Relaxed point defects in SnGe9 (I-4)

Each is one defect in a periodic cell, named by the atoms that it adds and removes. Nearby atoms may have rearranged, and its site needn't be the most stable one. Unless it was free, the lattice is the bulk crystal's, which may come from another functional.

One Sn vacancy (Ge45Sn4, charge -1, atomic moments summing to 0.6 μB), relaxed in r2SCAN:
49
Lattice="0 9.1112 -5.7689 9.1112 0 -5.7689 -4.5556 -4.5556 -8.6533" pbc="T T T"
Ge 1.868 3.619 -17.387
Ge 2.642 5.521 -16.018
Ge 4.577 0.059 -15.921
Ge 0.953 1.959 -15.801
Ge -0.977 2.831 -14.452
Sn 4.548 4.544 -14.465
Ge 2.766 0.927 -14.421
Ge 5.377 -2.996 -13.269
Ge 1.937 -0.962 -13.078
Ge -1.892 0.983 -13.1
Ge -0.005 4.568 -12.971
Ge 3.618 2.671 -12.881
Ge 5.523 6.398 -12.886
Ge -3.717 1.868 -11.677
Ge 3.751 -1.876 -11.64
Sn 0.013 0 -11.55
Ge -1.872 5.503 -11.624
Ge 5.485 1.784 -11.507
Ge 1.799 3.676 -11.504
Ge 7.364 5.487 -11.457
Ge 3.658 7.313 -11.517
Ge 8.269 7.561 -10.389
Ge -2.644 3.599 -10.262
Ge 4.587 -0.055 -10.121
Ge 6.492 3.578 -10.12
Ge 2.64 5.558 -10.116
Ge -0.974 -1.865 -10.005
Ge 0.969 1.903 -10.005
Ge -0.989 7.168 -10.014
Ge 0.912 -2.766 -8.666
Ge 2.79 0.881 -8.654
Ge -0.927 2.759 -8.666
Ge -2.812 -0.948 -8.609
Ge 6.385 -0.916 -8.574
Sn 4.564 4.554 -8.618
Ge 8.21 2.673 -8.522
Ge 0.885 6.433 -8.548
Ge 1.898 -0.959 -7.283
Ge -1.906 0.942 -7.31
Ge -0.017 4.558 -7.221
Ge 3.654 2.614 -7.111
Ge 7.471 0.729 -7.035
Ge 1.582 8.356 -7.029
Ge 1.799 3.632 -5.765
Sn -0.012 0 -5.725
Ge 5.537 1.721 -5.73
Ge 4.534 -0.005 -4.265
Ge 0.961 1.923 -4.201
Ge 2.703 0.879 -2.784

One interstitial Ge atom (Ge46Sn5, charge -3, atomic moments summing to 0.5 μB), loosely relaxed in r2SCAN:
51
Lattice="0 9.1112 -5.7689 9.1112 0 -5.7689 -4.5556 -4.5556 -8.6533" pbc="T T T"
Ge 1.714 3.69 -17.361
Ge 4.93 2.288 -16.578
Ge 2.594 5.548 -15.975
Ge 4.485 0.021 -15.802
Ge 1.018 1.935 -15.773
Sn 4.353 4.142 -14.676
Ge -0.837 2.748 -14.421
Sn -4.507 4.503 -14.365
Ge 2.697 0.81 -14.317
Ge 1.826 -1.023 -12.975
Ge -2.091 1.119 -13.01
Ge 0.049 4.608 -13.007
Ge 5.512 -2.648 -12.86
Ge 5.406 6.346 -12.936
Ge 3.515 2.577 -12.783
Sn -0.098 0.06 -11.586
Ge 3.661 -1.775 -11.515
Ge 5.466 1.801 -11.506
Ge 1.769 3.665 -11.47
Ge 7.322 5.485 -11.541
Ge -1.719 5.563 -11.533
Ge 3.641 7.352 -11.524
Ge -1.857 2.995 -11.146
Ge 6.488 3.62 -10.172
Ge 2.679 5.547 -10.151
Ge 4.65 -0.028 -10.067
Ge -0.969 -1.83 -9.975
Ge 1.009 1.856 -9.968
Ge 8.126 7.195 -9.944
Ge -2.302 4.925 -9.075
Ge 0.922 -2.692 -8.665
Ge 2.868 0.895 -8.67
Ge -0.891 2.796 -8.695
Ge 6.384 -0.956 -8.568
Ge -2.804 -0.902 -8.626
Ge 8.225 2.791 -8.631
Sn 4.589 4.571 -8.629
Ge 0.95 6.389 -8.624
Ge 1.913 -0.898 -7.287
Ge 7.279 0.939 -7.278
Ge -1.939 1.018 -7.327
Ge 1.978 8.184 -7.275
Ge 0.087 4.543 -7.164
Ge 3.671 2.623 -7.129
Sn 0.024 0.168 -5.799
Ge 5.503 1.746 -5.761
Ge 1.951 3.699 -5.753
Ge -0.864 -1.751 -4.252
Ge 4.466 0.041 -4.316
Ge 0.999 2.019 -4.253
Ge 2.739 0.986 -2.848
